Relaxed surfaces of Ti8O15 (C2/m)

Miller indices refer to the conventional cell with roughly a = 17.4 Å, b = 3.8 Å, c = 12.2 Å, beta = 135.2°. A slab's termination, or an adsorbate's site, needn't be the most stable one. Unless it was free, the lattice is the bulk crystal's, which may come from another functional.

A (110) slab (45 O and 24 Ti atoms), relaxed in r2SCAN:
69
Lattice="8.7767 0 0 0.4765 8.8945 0 0 0 24.6385" pbc="T T F"
O 8.791 6.264 7.345
O 6.568 7.741 7.617
O 3.731 0.475 7.786
O 1.165 2.206 7.942
O 5.25 5.707 7.923
O 7.5 3.821 8.011
Ti 7.163 5.64 7.962
O 2.751 7.335 8.229
Ti 4.704 7.396 8.194
Ti 1.806 0.349 8.38
Ti 8.117 2.244 8.613
O 9.179 8.848 8.627
O 6.374 1.382 8.872
Ti 0.991 6.689 8.854
O 3.788 2.998 9.075
Ti 7.386 8.37 9.135
O 1.612 4.906 9.183
Ti 4.497 1.395 9.262
Ti 1.967 3.243 9.474
O 7.676 6.322 9.615
O 5.304 8.096 9.807
O 2.412 0.934 9.969
O 8.819 2.604 10.197
O 1.025 7.085 10.838
O 7.486 8.548 11.132
O 4.645 1.357 11.273
O 2.182 3.148 11.463
Ti 8.001 6.297 11.581
Ti 5.53 8.103 11.794
Ti 2.623 1.133 11.918
O 8.393 4.646 11.904
O 6.171 6.484 12.023
O 3.676 8.137 12.129
Ti 0.211 2.871 12.188
O 0.799 0.745 12.319
O 7.175 2.248 12.51
Ti 1.863 7.515 12.451
O 4.68 3.902 12.616
Ti 7.751 0.358 12.72
O 2.458 5.739 12.734
Ti 5.321 2.282 12.844
Ti 2.849 4.088 13.058
O 8.668 7.238 13.175
O 5.729 0.134 13.366
O 3.365 1.837 13.507
O 1.049 3.301 13.8
O 2.031 7.781 14.441
O 7.962 0.557 14.67
O 5.547 2.289 14.831
O 3.174 4.064 15.024
Ti 8.884 7.142 15.165
Ti 5.877 0.096 15.376
Ti 3.464 2.015 15.503
O 0.462 5.479 15.455
O 7.063 7.387 15.564
O 4 0.109 15.766
Ti 1.083 3.696 15.784
O 1.672 1.537 16.012
Ti 2.734 8.142 16.025
Ti 8.568 1.142 16.259
Ti 6.146 2.989 16.444
O 8.1 3.05 16.41
O 3.351 6.564 16.628
Ti 3.688 4.746 16.676
O 5.601 4.678 16.716
O 0.909 8.18 16.696
O 6.643 1.016 16.853
O 4.283 2.644 17.022
O 2.059 4.121 17.293

A (100) slab (60 O and 32 Ti atoms), relaxed in r2SCAN:
92
Lattice="3.7445 0 0 0 24.3315 0 0 0 26.975" pbc="T T F"
O 0 23.963 7.74
O 0 2.664 8.152
O 1.872 10.422 8.339
O 0 14.889 8.282
Ti 0 10.025 8.553
O 0 5.611 8.815
O 0 17.854 8.788
Ti 0 22.456 8.795
Ti 0 1.029 8.916
O 0 20.581 8.956
O 0 8.382 9.148
O 1.872 22.461 9.125
Ti 0 13.426 9.291
O 1.872 13.071 9.408
O 1.872 0.934 9.511
Ti 0 3.941 9.466
Ti 0 16.27 9.532
O 1.872 3.832 10.046
O 0 11.349 9.979
O 1.872 16.013 10.094
Ti 0 19.23 10.071
Ti 0 6.874 10.166
O 0 23.537 10.373
Ti 1.872 11.167 10.583
O 1.872 18.978 10.609
O 1.872 6.764 10.651
O 0 2.163 10.751
O 0 14.447 10.945
Ti 1.872 23.329 10.963
Ti 1.872 1.998 11.305
Ti 1.872 14.129 11.309
O 0 5.047 11.353
O 0 17.247 11.361
O 1.872 9.636 11.479
Ti 1.872 5.013 11.84
Ti 1.872 17.223 11.838
O 1.872 21.867 11.844
O 1.872 12.436 11.926
O 1.872 0.45 12.138
O 0 7.712 12.07
O 0 19.886 12.057
Ti 1.872 8.042 12.422
Ti 1.872 20.057 12.504
O 1.872 3.28 12.691
O 1.872 15.452 12.774
O 1.872 6.003 13.472
O 1.872 18.139 13.503
O 1.872 8.69 14.201
O 1.872 20.862 14.284
Ti 1.872 4.085 14.471
Ti 1.872 16.1 14.553
O 1.872 23.692 14.837
O 0 4.255 14.918
O 0 16.43 14.905
O 1.872 11.706 15.049
O 1.872 2.275 15.131
Ti 1.872 6.919 15.137
Ti 1.872 19.129 15.135
O 1.872 14.505 15.496
O 0 6.895 15.614
O 0 19.095 15.622
Ti 1.872 10.012 15.666
Ti 1.872 22.143 15.67
Ti 1.872 0.813 16.012
O 0 9.695 16.03
O 0 21.979 16.224
O 1.872 17.377 16.324
O 1.872 5.164 16.366
Ti 1.872 12.975 16.392
O 0 0.605 16.602
Ti 0 17.267 16.809
Ti 0 4.912 16.904
O 1.872 8.129 16.881
O 1.872 20.31 16.929
O 0 12.793 16.996
Ti 0 7.872 17.443
Ti 0 20.2 17.509
O 1.872 23.208 17.464
O 1.872 11.071 17.567
Ti 0 10.716 17.684
O 0 15.76 17.827
O 1.872 1.68 17.85
O 0 3.561 18.019
Ti 0 23.113 18.059
Ti 0 1.686 18.18
O 0 6.288 18.187
O 0 18.531 18.16
Ti 0 14.117 18.422
O 1.872 13.719 18.636
O 0 9.253 18.693
O 0 21.477 18.823
O 0 0.179 19.235

A (100) slab (60 O and 32 Ti atoms), relaxed in r2SCAN:
92
Lattice="3.7445 0 0 0 24.3315 0 0 0 26.975" pbc="T T F"
O 0 23.938 7.769
O 0 2.647 8.143
O 1.872 10.394 8.18
O 0 14.86 8.294
Ti 0 10.033 8.459
O 0 5.612 8.776
O 0 17.832 8.808
Ti 0 22.445 8.836
Ti 0 1.027 8.924
O 0 20.566 8.981
O 0 8.405 9.094
O 1.872 22.45 9.174
Ti 0 13.393 9.3
Ti 0 3.952 9.44
O 1.872 13.01 9.438
O 1.872 0.928 9.522
Ti 0 16.242 9.542
O 1.872 3.837 10.023
O 0 11.264 9.963
Ti 0 6.896 10.117
O 1.872 15.985 10.107
Ti 0 19.209 10.09
O 0 23.534 10.412
O 1.872 6.78 10.598
O 1.872 18.972 10.637
O 0 2.169 10.744
Ti 1.872 11.173 10.681
O 0 14.431 10.949
Ti 1.872 23.335 10.998
Ti 1.872 2.011 11.297
O 0 5.059 11.311
Ti 1.872 14.139 11.323
O 0 17.229 11.376
O 1.872 9.632 11.499
Ti 1.872 5.049 11.793
Ti 1.872 17.193 11.86
O 1.872 21.872 11.893
O 0 7.691 12.047
O 1.872 12.423 11.982
O 0 19.884 12.075
O 1.872 0.472 12.151
Ti 1.872 7.976 12.428
Ti 1.872 20.064 12.52
O 1.872 3.317 12.665
O 1.872 15.432 12.786
O 1.872 6.002 13.456
O 1.872 18.139 13.519
O 1.872 8.71 14.189
O 1.872 20.825 14.31
Ti 1.872 4.078 14.455
Ti 1.872 16.165 14.547
O 1.872 23.67 14.824
O 0 4.258 14.9
O 0 16.451 14.928
O 1.872 11.719 14.993
O 1.872 2.27 15.082
Ti 1.872 6.948 15.115
Ti 1.872 19.093 15.182
O 1.872 14.51 15.476
O 0 6.913 15.599
Ti 1.872 10.003 15.652
O 0 19.083 15.664
Ti 1.872 22.13 15.678
Ti 1.872 0.806 15.977
O 0 9.711 16.026
O 0 21.973 16.231
O 1.872 5.17 16.338
Ti 1.872 12.969 16.294
O 1.872 17.362 16.377
O 0 0.608 16.563
Ti 0 4.933 16.885
O 1.872 8.157 16.868
Ti 0 17.246 16.858
O 0 12.878 17.012
O 1.872 20.305 16.952
Ti 0 7.9 17.433
O 1.872 11.132 17.537
Ti 0 20.19 17.535
O 1.872 23.214 17.453
Ti 0 10.749 17.675
O 1.872 1.692 17.801
O 0 15.737 17.881
O 0 3.576 17.994
Ti 0 1.697 18.139
Ti 0 23.115 18.051
O 0 6.31 18.167
O 0 18.53 18.199
Ti 0 14.108 18.516
O 0 9.282 18.681
O 1.872 13.747 18.795
O 0 21.495 18.832
O 0 0.204 19.206

A (20-1) slab (30 O and 16 Ti atoms), relaxed in r2SCAN:
46
Lattice="3.7445 0 0 1.8722 8.7082 0 0 0 31.705" pbc="T T F"
O 3.744 0.508 7.475
Ti 1.872 0.974 7.688
O 1.872 2.688 8.061
O 1.872 7.058 9.355
Ti 3.744 0.13 9.54
O 1.872 0.573 9.591
Ti 1.872 2.747 9.967
O 3.744 2.27 10.228
O 1.872 4.474 10.324
Ti 1.872 6.162 10.926
O 3.744 6.218 11.422
O 1.872 8.529 11.63
O 1.872 2.095 11.895
Ti 3.744 2.188 12.288
O 3.744 3.84 12.99
O 1.872 6.072 13.061
Ti 3.744 5.584 13.368
Ti 1.872 8.103 13.36
O 3.744 7.773 13.773
O 3.744 1.238 13.956
O 3.744 5.664 15.243
O 1.872 7.814 15.558
Ti 3.744 7.336 15.82
Ti 3.744 1.295 15.885
O 1.872 0.816 16.147
O 3.744 2.967 16.462
O 3.744 7.393 17.749
O 3.744 0.857 17.932
Ti 1.872 0.528 18.345
Ti 3.744 3.047 18.337
O 1.872 2.559 18.644
O 3.744 4.791 18.715
Ti 3.744 6.443 19.417
O 1.872 6.536 19.81
O 1.872 0.102 20.075
O 3.744 2.412 20.283
Ti 1.872 2.469 20.779
O 1.872 4.157 21.381
O 3.744 6.36 21.477
Ti 1.872 5.884 21.738
O 1.872 8.057 22.114
Ti 3.744 8.501 22.165
O 1.872 1.572 22.35
O 1.872 5.943 23.644
Ti 1.872 7.657 24.017
O 3.744 8.123 24.23

A (20-3) slab (45 O and 24 Ti atoms), relaxed in r2SCAN with the first 25 atoms held:
69
Lattice="3.7445 0 0 1.8722 19.3039 0 0 0 26.9539" pbc="T T F"
Ti 1.872 8.754 11.465
Ti 1.872 2.897 11.621
O 1.872 0.804 11.656
Ti 3.744 0.382 11.785
O 3.744 9.189 11.868
O 1.872 17.754 11.984
O 1.872 7.119 12.415
O 3.744 15.565 12.445
Ti 1.872 16.04 12.788
Ti 3.744 13.519 13.066
O 1.872 13.946 13.191
O 1.872 3.327 13.3
O 3.744 11.651 13.477
O 3.744 0.671 13.654
O 1.872 9.356 13.763
Ti 3.744 9.783 13.888
Ti 1.872 7.262 14.166
O 3.744 7.737 14.509
O 1.872 16.184 14.539
O 1.872 5.548 14.97
O 3.744 14.114 15.086
Ti 1.872 3.616 15.169
Ti 3.744 1.102 15.333
O 3.744 3.195 15.298
Ti 1.872 14.548 15.489
O 1.872 9.896 7.326
O 3.744 8.15 7.68
Ti 3.744 10.093 7.816
O 1.872 5.961 7.988
Ti 1.872 7.754 8.052
O 3.744 3.728 8.39
O 3.744 14.312 8.547
Ti 1.872 4.251 8.749
O 1.872 2.116 8.991
Ti 3.744 1.809 9.297
O 3.744 10.747 9.404
O 3.744 17.051 9.701
O 1.872 19.28 9.66
O 1.872 8.171 9.788
Ti 3.744 14.903 10.059
Ti 1.872 17.415 10.082
O 1.872 4.423 10.492
O 1.872 15.454 10.534
O 3.744 2.482 11.119
O 3.744 13.173 11.147
Ti 3.744 11.283 11.282
O 1.872 10.814 11.398
O 1.872 12.489 15.556
Ti 3.744 12.019 15.672
O 1.872 1.516 15.835
O 3.744 10.13 15.807
O 1.872 7.848 16.42
O 1.872 18.879 16.462
Ti 1.872 5.888 16.872
Ti 3.744 8.4 16.895
O 1.872 15.131 17.166
O 1.872 4.023 17.294
O 3.744 6.251 17.253
O 3.744 12.555 17.55
Ti 1.872 2.19 17.657
O 3.744 1.882 17.963
Ti 1.872 19.051 18.205
O 3.744 8.99 18.407
O 1.872 0.27 18.564
Ti 1.872 15.549 18.902
O 1.872 17.342 18.966
Ti 3.744 13.209 19.138
O 3.744 15.152 19.274
O 1.872 13.406 19.627

A (20-3) slab (45 O and 24 Ti atoms), relaxed in r2SCAN with the first 25 atoms held:
69
Lattice="3.7445 0 0 1.8722 19.3039 0 0 0 26.9539" pbc="T T F"
Ti 1.872 8.754 11.465
Ti 1.872 2.897 11.621
O 1.872 0.804 11.656
Ti 3.744 0.382 11.785
O 3.744 9.189 11.868
O 1.872 17.754 11.984
O 1.872 7.119 12.415
O 3.744 15.565 12.445
Ti 1.872 16.04 12.788
Ti 3.744 13.519 13.066
O 1.872 13.946 13.191
O 1.872 3.327 13.3
O 3.744 11.651 13.477
O 3.744 0.671 13.654
O 1.872 9.356 13.763
Ti 3.744 9.783 13.888
Ti 1.872 7.262 14.166
O 3.744 7.737 14.509
O 1.872 16.184 14.539
O 1.872 5.548 14.97
O 3.744 14.114 15.086
Ti 1.872 3.616 15.169
Ti 3.744 1.102 15.333
O 3.744 3.195 15.298
Ti 1.872 14.548 15.489
O 1.872 9.81 7.24
O 3.744 8.068 7.618
Ti 3.744 9.995 7.717
O 1.872 5.938 8.017
Ti 1.872 7.75 8.036
O 3.744 3.715 8.404
O 3.744 14.302 8.563
Ti 1.872 4.251 8.759
O 1.872 2.105 8.992
Ti 3.744 1.813 9.291
O 3.744 10.759 9.309
O 3.744 17.033 9.704
O 1.872 19.278 9.66
O 1.872 8.217 9.778
Ti 3.744 14.915 10.064
Ti 1.872 17.422 10.082
O 1.872 4.421 10.51
O 1.872 15.439 10.547
O 3.744 2.471 11.125
Ti 3.744 11.251 11.097
O 3.744 13.126 11.16
O 1.872 10.807 11.325
O 1.872 12.495 15.629
O 1.872 1.528 15.829
O 3.744 10.177 15.794
Ti 3.744 12.052 15.857
O 1.872 7.863 16.407
O 1.872 18.882 16.444
Ti 1.872 5.88 16.872
Ti 3.744 8.388 16.89
O 3.744 6.269 17.25
O 1.872 15.086 17.176
O 1.872 4.024 17.294
O 3.744 12.543 17.645
Ti 1.872 2.185 17.663
O 3.744 1.894 17.962
Ti 1.872 19.052 18.195
O 3.744 9.001 18.391
O 1.872 0.283 18.55
Ti 1.872 15.553 18.918
O 1.872 17.364 18.937
Ti 3.744 13.307 19.237
O 3.744 15.235 19.335
O 1.872 13.492 19.714

A (10-1) slab (30 O and 16 Ti atoms), relaxed in r2SCAN with the first 22 atoms held:
46
Lattice="3.7445 0 0 0 12.2765 0 0 0 29.5667" pbc="T T F"
O 1.872 7.64 12.163
O 0 2.844 12.494
Ti 1.872 3.383 12.739
O 1.872 10.188 12.737
Ti 0 10.633 12.721
O 1.872 1.408 13.432
Ti 0 1.048 13.687
Ti 1.872 8.328 13.779
O 0 8.887 13.955
O 1.872 4.321 14.197
O 0 11.554 14.485
O 1.872 6.955 15.082
O 0 1.911 15.37
O 1.872 9.621 15.612
Ti 0 10.181 15.788
Ti 1.872 5.184 15.88
O 0 4.825 16.135
Ti 0 2.849 16.828
Ti 1.872 7.875 16.846
O 0 8.32 16.83
O 1.872 3.388 17.073
O 0 10.868 17.404
O 0 7.058 7.345
Ti 1.872 6.872 7.88
O 1.872 5.197 8.473
O 1.872 7.995 9.322
O 0 3.169 9.469
Ti 1.872 3.786 9.651
O 1.872 1.861 10.57
Ti 0 1.654 10.917
Ti 1.872 8.889 10.862
O 0 9.51 10.969
O 1.872 4.523 11.238
O 0 12.271 11.809
O 1.872 6.238 17.758
O 0 1.709 18.329
Ti 1.872 4.578 18.65
O 1.872 8.999 18.598
Ti 0 9.619 18.705
O 0 4.371 18.997
Ti 0 2.446 19.915
O 1.872 3.064 20.098
O 0 10.514 20.245
O 0 1.035 21.093
Ti 0 11.637 21.686
O 1.872 11.451 22.222

A (112) slab (75 O and 40 Ti atoms), relaxed in r2SCAN:
115
Lattice="8.7767 0 0 2.074 12.616 0 0 0 29.2672" pbc="T T F"
O 8.75 4.728 7.356
O 5.627 4.702 7.601
O 2.561 6.012 7.644
Ti 4.383 6.025 7.812
O 5.021 7.628 8.186
Ti 7.28 4.239 8.273
Ti 1.07 5.611 8.607
O 9.355 10.412 8.852
O 7.484 2.612 9.129
O 7.346 8.347 9.282
Ti 2.339 10.098 9.272
O 7.719 5.419 9.549
O 1.69 4.343 9.693
O 3.266 11.53 9.837
O 9.727 7.049 9.87
Ti 5.495 8.353 9.851
O 3.351 8.692 10.032
O 1.197 1.616 10.137
Ti 8.163 9.802 10.092
O 6.11 10.037 10.603
Ti 8.112 1.92 10.674
O 3.845 2.918 10.668
Ti 7.827 6.797 10.777
O 3.657 0.09 10.877
Ti 2.037 3.168 10.996
O 5.958 7.114 11.004
Ti 1.778 0.065 11.102
Ti 1.866 8.178 11.162
O 6.342 1.413 11.401
O 8.643 8.522 11.528
O 8.248 11.136 11.582
Ti 4.448 1.619 11.742
O 8.591 0.219 11.829
O 8.755 3.175 11.754
O 8.31 5.844 12.206
Ti 6.199 11.083 12.178
O 2.687 7.04 12.348
O 2.435 1.644 12.431
O 1.872 9.661 12.451
O 2.153 4.249 12.626
O 4.283 11.321 12.558
Ti 9.006 12.609 12.601
O 4.882 0.072 13.167
Ti 8.667 9.572 13.183
Ti 8.899 4.461 13.27
O 4.722 5.501 13.341
O 4.649 2.641 13.432
O 6.852 9.883 13.352
Ti 2.904 5.781 13.561
Ti 2.809 10.774 13.638
Ti 2.573 2.681 14.026
O 7.172 4.06 14.015
O 9.464 11.15 13.985
O 7.045 1.127 14.191
Ti 5.344 4.221 14.396
O 0.985 5.595 14.479
O 9.004 8.317 14.459
O 0.799 2.647 14.634
O 3.444 9.593 14.809
O 2.686 12.315 14.788
Ti 5.03 1.073 14.871
O 3.329 4.167 15.076
Ti 7.802 2.613 15.241
O 3.202 1.234 15.252
O 2.984 6.76 15.282
Ti 9.639 7.136 15.629
Ti 9.544 12.129 15.707
O 5.725 2.653 15.835
O 5.597 8.027 15.915
O 7.726 12.409 15.926
Ti 1.475 0.833 15.997
O 5.492 5.222 16.1
Ti 3.781 8.338 16.084
O 8.222 1.045 16.641
Ti 3.443 5.301 16.666
O 8.165 6.589 16.709
O 7.939 3.65 16.837
O 1.8 8.249 16.816
O 9.762 10.87 16.919
Ti 6.25 6.827 17.089
O 4.138 12.066 17.061
O 1.783 5.075 17.438
O 1.619 2.12 17.513
Ti 5.926 3.675 17.525
O 4.2 6.775 17.685
O 3.805 9.388 17.74
O 4.032 3.881 17.866
Ti 1.805 9.732 18.105
Ti 8.596 5.229 18.165
Ti 8.337 2.127 18.271
O 6.49 10.797 18.264
O 6.718 5.204 18.39
Ti 4.621 11.113 18.49
O 6.529 2.376 18.599
Ti 2.262 3.374 18.593
O 6.338 7.873 18.665
O 9.177 3.678 19.13
Ti 4.285 8.108 19.176
O 9.097 9.218 19.235
O 9.182 6.38 19.43
Ti 6.954 9.557 19.416
O 2.721 10.861 19.397
O 8.684 0.951 19.574
O 4.729 12.492 19.718
Ti 1.332 7.812 19.995
O 5.103 9.563 19.986
O 2.891 2.682 20.139
O 3.093 7.499 20.415
Ti 2.601 12.299 20.66
Ti 3.094 1.056 20.994
O 7.427 10.282 21.081
Ti 8.066 11.885 21.455
O 9.887 11.899 21.624
O 4.747 0.592 21.666
O 1.624 0.566 21.911

A (112) slab (75 O and 40 Ti atoms), relaxed in r2SCAN:
115
Lattice="8.7767 0 0 2.074 12.616 0 0 0 29.2672" pbc="T T F"
O 8.765 4.847 7.387
O 5.673 4.776 7.514
O 2.636 6.053 7.597
Ti 4.456 6.128 7.726
O 5.038 7.761 8.109
Ti 7.279 4.291 8.255
Ti 1.161 5.678 8.57
O 9.332 10.473 8.826
O 7.463 2.646 9.081
O 7.33 8.379 9.275
Ti 2.316 10.149 9.252
O 7.577 5.429 9.602
O 1.7 4.415 9.706
O 9.69 7.098 9.798
Ti 5.412 8.452 9.806
O 3.226 11.573 9.84
O 3.335 8.734 10.007
O 1.167 1.675 10.132
Ti 8.154 9.884 10.079
O 6.093 10.108 10.545
Ti 7.726 6.93 10.611
Ti 8.072 1.983 10.65
O 3.816 2.974 10.696
O 3.637 0.134 10.879
O 5.883 7.194 10.94
Ti 2.002 3.199 10.987
Ti 1.735 0.114 11.117
Ti 1.839 8.214 11.148
O 6.319 1.461 11.397
O 8.637 8.577 11.484
O 8.245 11.181 11.558
Ti 4.427 1.647 11.736
O 8.676 3.296 11.693
O 8.574 0.291 11.824
O 8.221 6.026 12.185
Ti 6.165 11.13 12.151
O 2.639 7.003 12.301
O 2.406 1.675 12.431
O 1.878 9.65 12.445
Ti 6.92 0.027 12.593
O 4.261 11.335 12.553
O 2.043 4.245 12.681
Ti 8.802 4.675 13.104
O 4.866 0.094 13.171
Ti 8.645 9.594 13.165
O 4.71 5.493 13.331
O 6.84 9.907 13.307
O 4.614 2.65 13.451
Ti 2.874 5.799 13.571
Ti 2.825 10.746 13.655
Ti 2.547 2.71 14.02
O 7.251 4.043 14.049
O 9.472 11.158 13.971
O 7.034 1.128 14.204
Ti 5.346 4.234 14.388
O 0.952 5.657 14.441
O 8.971 8.363 14.469
O 0.799 2.647 14.634
O 3.477 9.548 14.798
O 2.72 12.253 14.826
Ti 5.028 1.06 14.879
O 3.341 4.166 15.063
O 3.124 1.251 15.219
Ti 7.828 2.584 15.247
O 2.976 6.752 15.296
Ti 9.623 7.164 15.613
Ti 9.574 12.111 15.696
O 5.761 2.644 15.816
O 7.738 12.417 15.936
O 5.608 8.003 15.96
O 5.508 5.2 16.097
Ti 3.803 8.316 16.103
Ti 1.573 0.619 16.164
O 8.331 1.049 16.586
Ti 3.455 5.267 16.674
O 8.187 6.575 16.714
O 7.968 3.62 16.836
O 1.793 8.26 16.822
O 9.81 10.907 16.966
Ti 6.284 6.78 17.117
O 4.228 11.884 17.082
O 1.8 5.003 17.444
Ti 5.948 3.648 17.531
O 1.698 1.998 17.574
O 4.203 6.729 17.709
O 3.811 9.333 17.784
O 4.055 3.833 17.87
Ti 1.832 9.697 18.119
Ti 8.64 5.18 18.15
Ti 8.372 2.095 18.28
O 6.566 10.717 18.328
O 6.737 5.16 18.388
O 6.558 2.32 18.571
Ti 2.303 3.312 18.617
O 6.355 7.802 18.722
Ti 4.722 10.98 18.656
O 9.208 3.619 19.136
Ti 4.294 8.026 19.188
O 9.114 9.176 19.26
O 9.222 6.337 19.428
Ti 7.036 9.458 19.461
O 2.758 10.812 19.469
O 8.674 0.879 19.561
O 4.871 12.481 19.665
Ti 1.356 7.762 20.015
O 5.119 9.531 19.992
O 2.911 2.648 20.186
O 3.116 7.437 20.442
Ti 2.51 12.233 20.697
Ti 3.095 1.003 21.012
O 7.41 10.149 21.158
Ti 7.992 11.782 21.542
O 9.812 11.857 21.671
O 4.701 0.518 21.753
O 1.609 0.447 21.88

A (010) slab (90 O and 48 Ti atoms), relaxed in r2SCAN:
138
Lattice="12.2765 0 0 0.188 12.1643 0 0 0 24.0611" pbc="T T F"
O 10.805 5.548 6.932
O 1.659 6.616 6.932
O 11.589 2.598 7.112
O 1.945 3.711 7.127
O 10.52 8.454 7.127
O 0.876 9.566 7.112
O 0 0 7.151
O 2.529 0.811 7.267
O 9.098 2.184 7.313
O 4.662 4.499 7.297
O 7.803 7.665 7.297
O 3.367 9.981 7.313
O 9.935 11.354 7.267
Ti 10.574 0.931 7.448
Ti 10.118 3.989 7.429
O 8.455 5.022 7.366
Ti 2.976 5.241 7.382
Ti 9.489 6.923 7.382
O 4.009 7.143 7.366
Ti 2.347 8.175 7.429
Ti 1.89 11.234 7.448
Ti 1.147 2.154 7.503
Ti 11.318 10.01 7.503
Ti 5.157 4.146 9.043
Ti 7.308 8.019 9.043
O 7.768 0.417 9.092
Ti 8.371 2.076 9.133
O 4.265 2.451 9.109
O 6.965 3.333 9.13
Ti 7.882 5.099 9.136
O 6.232 6.082 9.125
Ti 4.583 7.065 9.136
O 5.5 8.832 9.13
O 8.199 9.713 9.109
Ti 4.093 10.088 9.133
O 4.696 11.747 9.092
O 10.351 0.935 9.229
Ti 3.302 1.019 9.168
O 9.77 3.869 9.237
O 3.258 5.344 9.201
O 9.207 6.82 9.201
O 2.694 8.295 9.237
Ti 9.162 11.145 9.168
O 2.113 11.23 9.229
O 1.33 1.886 9.26
O 11.134 10.279 9.26
O 8.912 2.21 11.038
O 4.8 4.408 10.99
O 7.664 7.757 10.99
O 3.553 9.954 11.038
O 2.804 0.786 11.068
Ti 2.834 5.091 11.132
O 8.365 5.086 11.051
O 4.099 7.079 11.051
Ti 9.631 7.073 11.132
O 9.661 11.378 11.068
O 0 0 11.181
Ti 10.644 0.978 11.179
O 11.557 2.748 11.195
O 1.902 3.638 11.198
Ti 10.205 4.058 11.179
O 10.901 5.667 11.178
O 1.564 6.497 11.178
Ti 2.26 8.107 11.179
O 10.562 8.526 11.198
O 0.907 9.416 11.195
Ti 1.82 11.186 11.179
Ti 1.042 1.949 11.262
Ti 11.422 10.216 11.262
Ti 5.19 4.133 12.799
Ti 7.274 8.031 12.799
O 7.608 0.415 12.883
Ti 3.398 0.991 12.93
Ti 8.304 2.024 12.883
O 4.33 2.444 12.863
O 6.951 3.334 12.866
Ti 7.865 5.104 12.882
O 6.232 6.082 12.88
Ti 4.6 7.06 12.882
O 5.513 8.83 12.866
O 8.134 9.72 12.863
Ti 4.16 10.14 12.883
Ti 9.066 11.173 12.93
O 4.857 11.75 12.883
O 10.144 0.996 13.01
O 9.597 3.872 13.023
O 3.428 5.296 12.993
O 9.036 6.868 12.993
O 2.867 8.292 13.023
O 2.321 11.168 13.01
O 1.432 1.674 13.071
O 11.033 10.49 13.071
O 8.738 2.213 14.824
O 4.902 4.196 14.801
O 8.157 5.148 14.832
O 4.307 7.017 14.832
O 7.562 7.968 14.801
O 3.726 9.951 14.824
O 0 0 14.937
O 2.975 0.738 14.86
Ti 10.627 0.983 14.925
O 11.544 2.749 14.931
Ti 10.138 4.006 14.928
Ti 2.93 5.063 14.893
Ti 9.534 7.101 14.893
Ti 2.327 8.159 14.928
O 0.921 9.415 14.931
Ti 1.837 11.182 14.925
O 9.49 11.426 14.86
Ti 1.075 1.937 15.018
O 1.967 3.631 14.953
O 10.741 5.665 14.97
O 1.724 6.5 14.97
O 10.497 8.533 14.953
Ti 11.389 10.228 15.018
Ti 8.391 2.093 16.632
Ti 5.085 3.928 16.558
Ti 7.935 5.152 16.613
Ti 4.53 7.013 16.613
Ti 7.379 8.236 16.558
Ti 4.074 10.071 16.632
Ti 3.256 0.841 16.679
O 10.053 1.061 16.695
O 9.411 3.898 16.748
O 3.053 8.266 16.748
O 2.411 11.104 16.695
Ti 9.208 11.323 16.679
O 1.571 1.583 16.764
O 3.703 5.271 16.794
O 8.761 6.893 16.794
O 10.894 10.581 16.764
O 4.287 2.372 16.934
O 6.92 3.484 16.949
O 6.232 6.082 16.91
O 5.545 8.681 16.949
O 8.177 9.793 16.934
O 7.704 0.534 17.129
O 4.761 11.63 17.129

A (40-3) slab (45 O and 24 Ti atoms), relaxed in r2SCAN with the first 33 atoms held:
69
Lattice="3.7445 0 0 1.8722 19.4824 0 0 0 28.6999" pbc="T T F"
O 1.872 13.528 11.683
Ti 3.744 10.407 11.96
Ti 3.744 13.266 12.038
O 1.872 9.99 12.114
O 1.872 7.39 12.364
O 1.872 4.273 12.503
O 1.872 1.673 12.753
Ti 1.872 17.879 12.83
Ti 3.744 1.256 12.907
O 3.744 17.618 13.184
O 3.744 11.833 13.348
O 3.744 14.611 13.367
Ti 1.872 8.547 13.685
O 3.744 9.134 13.678
O 3.744 2.936 14.176
Ti 1.872 3.525 14.241
O 0 0 14.35
Ti 3.744 15.957 14.459
O 1.872 16.546 14.524
O 1.872 10.348 15.022
Ti 3.744 10.935 15.015
O 1.872 4.871 15.333
O 1.872 7.65 15.352
O 1.872 1.865 15.516
Ti 1.872 18.227 15.793
Ti 3.744 1.603 15.87
O 3.744 17.809 15.946
O 3.744 15.209 16.197
O 3.744 12.093 16.336
O 3.744 9.493 16.586
Ti 1.872 6.217 16.662
Ti 1.872 9.075 16.74
O 3.744 5.955 17.017
O 3.744 13.764 7.176
Ti 1.872 14.15 7.539
O 3.744 5.393 7.931
Ti 1.872 5.385 8.505
O 1.872 15.522 8.627
O 1.872 12.629 8.726
Ti 3.744 12.853 9.135
O 1.872 6.914 9.515
O 1.872 4.026 9.627
O 3.744 14.489 10.267
Ti 1.872 15.144 10.498
O 3.744 11.679 10.628
Ti 1.872 8.192 10.744
O 3.744 8.817 10.655
Ti 1.872 3.094 11.228
O 3.744 2.516 11.273
O 1.872 16.562 11.472
O 1.872 19.31 11.782
O 3.744 0.173 16.918
O 3.744 2.921 17.228
O 1.872 16.967 17.427
Ti 3.744 16.389 17.472
O 1.872 10.665 18.045
Ti 3.744 11.29 17.956
O 1.872 7.804 18.071
Ti 3.744 4.339 18.202
O 1.872 4.993 18.433
O 3.744 15.456 19.073
O 3.744 12.568 19.185
Ti 1.872 6.629 19.565
O 3.744 6.854 19.974
O 3.744 3.961 20.073
Ti 3.744 14.098 20.195
O 1.872 14.089 20.768
Ti 3.744 5.333 21.161
O 1.872 5.719 21.524
